Relaxed structures: P42/mnm ZnF2(100) on F-43m ZnSe(110)

3 cells of ZnF2(100) on 2 of ZnSe(110), with [01-1] along [001]; the film is strained by +4.0% and −1.6% in the plane and −1.6% along its normal. The learned potential PET-MAD placed the film on the substrate, for up to three pairs of terminations. DFT then relaxed up to 6 Å on each side of the interface, with the rest of the substrate held and the rest of the film rigid, and the same atoms of each slab alone.

The interface (48 F, 20 Se and 44 Zn atoms), relaxed in r2SCAN+rVV10:
112
Lattice="0 5.6447 0 -7.9828 0 0 0 0 51.2" pbc="T T F"
Se -3.995 4.357 6.766
Se -0.003 4.357 6.766
Zn -5.992 3.236 7.398
Zn -2 3.236 7.398
Zn -3.991 5.633 8.835
Zn 0.001 5.633 8.835
Se -5.988 1.408 8.936
Se -1.996 1.408 8.936
Zn -5.986 2.833 10.934
Zn -1.994 2.833 10.934
Se -3.991 4.252 10.891
Se 0 4.252 10.891
Zn -3.991 0 12.904
Zn 0 0 12.904
Se -5.987 1.411 12.904
Se -1.996 1.411 12.904
Zn -5.987 2.822 14.9
Zn -1.996 2.822 14.9
Se -3.991 4.234 14.9
Se 0 4.234 14.9
Zn -3.991 0 16.895
Zn 0 0 16.895
Se -5.987 1.411 16.895
Se -1.996 1.411 16.895
Zn -5.987 2.822 18.891
Zn -1.996 2.822 18.891
Se -3.991 4.234 18.891
Se 0 4.234 18.891
Zn -7.944 0.064 20.821
Se -2.005 1.398 20.893
Se -5.947 1.452 20.936
Zn -4 5.62 20.895
Se -7.961 4.187 22.718
Zn -1.968 2.819 22.884
Se -3.963 4.238 22.933
Zn -5.97 2.83 23.021
Zn -0.13 0.035 24.54
Zn -3.795 0.265 24.686
Se -6.033 1.237 24.898
Se -1.874 1.674 25.032
F -0.388 4.467 26.067
F -3.181 5.055 26.399
F -5.667 3.818 26.597
Zn -6.526 2.099 27.092
Zn -1.333 5.507 27.324
Zn -3.971 3.672 27.48
F -7.434 0.425 28.1
F -4.674 1.932 28.102
F -2.128 3.854 28.278
F -7.413 3.08 28.588
F -2.075 1.071 28.661
F -4.708 4.864 28.882
Zn -6.635 4.78 29.491
Zn -3.94 0.932 29.639
Zn -1.216 2.756 29.581
F -0.46 4.528 30.433
F -5.822 0.774 30.467
F -3.119 2.588 30.493
F -0.465 1.671 30.991
F -5.819 3.576 30.969
F -3.113 5.446 31.023
Zn -6.595 1.88 31.878
Zn -3.934 3.762 31.878
Zn -1.273 5.643 31.878
F -7.406 0.2 32.783
F -4.745 2.082 32.783
F -2.084 3.964 32.783
F -2.085 1.141 33.276
F -7.407 3.023 33.276
F -4.746 4.904 33.276
Zn -3.935 0.939 34.183
Zn -1.274 2.821 34.183
Zn -6.596 4.702 34.183
F -5.783 0.737 35.09
F -3.122 2.618 35.09
F -0.461 4.5 35.09
F -0.461 1.677 35.579
F -5.782 3.558 35.579
F -3.122 5.44 35.579
Zn -6.595 1.88 36.488
Zn -3.934 3.762 36.488
Zn -1.273 5.643 36.488
F -7.406 0.2 37.394
F -4.745 2.082 37.394
F -2.084 3.964 37.394
F -2.085 1.141 37.886
F -7.407 3.023 37.886
F -4.746 4.904 37.886
Zn -3.935 0.939 38.793
Zn -1.274 2.821 38.793
Zn -6.596 4.702 38.793
F -5.79 0.739 39.687
F -3.129 2.621 39.687
F -0.468 4.502 39.687
F -0.468 1.681 40.206
F -5.79 3.563 40.206
F -3.129 5.444 40.206
Zn -6.593 1.878 41.099
Zn -3.932 3.759 41.099
Zn -1.271 5.641 41.099
F -7.38 0.17 41.975
F -4.719 2.052 41.975
F -2.058 3.933 41.975
F -2.028 1.062 42.572
F -7.35 2.943 42.572
F -4.689 4.825 42.572
Zn -3.959 0.983 43.455
Zn -1.298 2.865 43.455
Zn -6.62 4.746 43.455
F -5.612 0.5 44.387
F -2.951 2.382 44.387
F -0.29 4.263 44.387

The strained slab of P42/mnm ZnF2(100) alone (48 F and 24 Zn atoms), relaxed in r2SCAN+rVV10:
72
Lattice="0 5.6447 0 -7.9828 0 0 0 0 32" pbc="T T F"
F -0.263 1.421 6.958
F -5.585 3.303 6.959
F -2.925 5.185 6.959
Zn -1.28 0.034 7.894
Zn -6.602 1.916 7.894
Zn -3.941 3.797 7.894
F -7.316 0.089 8.764
F -4.656 1.971 8.764
F -1.995 3.854 8.765
F -2.032 1.085 9.374
F -7.354 2.969 9.374
F -4.692 4.85 9.374
Zn -3.911 0.92 10.247
Zn -1.25 2.801 10.247
Zn -6.571 4.684 10.247
F -5.77 0.727 11.134
F -3.109 2.608 11.134
F -0.448 4.489 11.134
F -0.446 1.665 11.653
F -5.768 3.547 11.653
F -3.106 5.428 11.653
Zn -6.572 1.862 12.544
Zn -3.911 3.744 12.544
Zn -1.25 5.625 12.544
F -7.383 0.182 13.45
F -4.722 2.064 13.45
F -2.061 3.945 13.45
F -2.062 1.123 13.943
F -7.384 3.005 13.943
F -4.723 4.886 13.943
Zn -3.912 0.921 14.85
Zn -1.251 2.803 14.85
Zn -6.573 4.684 14.85
F -5.76 0.718 15.757
F -3.099 2.6 15.757
F -0.438 4.482 15.757
F -0.438 1.658 16.246
F -5.759 3.54 16.246
F -3.099 5.422 16.246
Zn -6.572 1.862 17.155
Zn -3.911 3.744 17.155
Zn -1.25 5.625 17.155
F -7.383 0.182 18.061
F -4.722 2.064 18.061
F -2.061 3.945 18.061
F -2.062 1.123 18.553
F -7.384 3.005 18.553
F -4.723 4.886 18.553
Zn -3.912 0.921 19.46
Zn -1.251 2.803 19.46
Zn -6.573 4.684 19.46
F -5.767 0.721 20.354
F -3.106 2.603 20.354
F -0.445 4.484 20.354
F -0.445 1.663 20.873
F -5.767 3.545 20.873
F -3.106 5.426 20.873
Zn -6.57 1.86 21.766
Zn -3.909 3.741 21.766
Zn -1.248 5.623 21.766
F -7.357 0.152 22.642
F -4.696 2.034 22.642
F -2.035 3.915 22.642
F -2.005 1.044 23.238
F -7.327 2.925 23.238
F -4.666 4.807 23.238
Zn -3.936 0.965 24.121
Zn -1.275 2.846 24.121
Zn -6.597 4.728 24.121
F -5.589 0.482 25.053
F -2.928 2.364 25.053
F -0.267 4.245 25.053
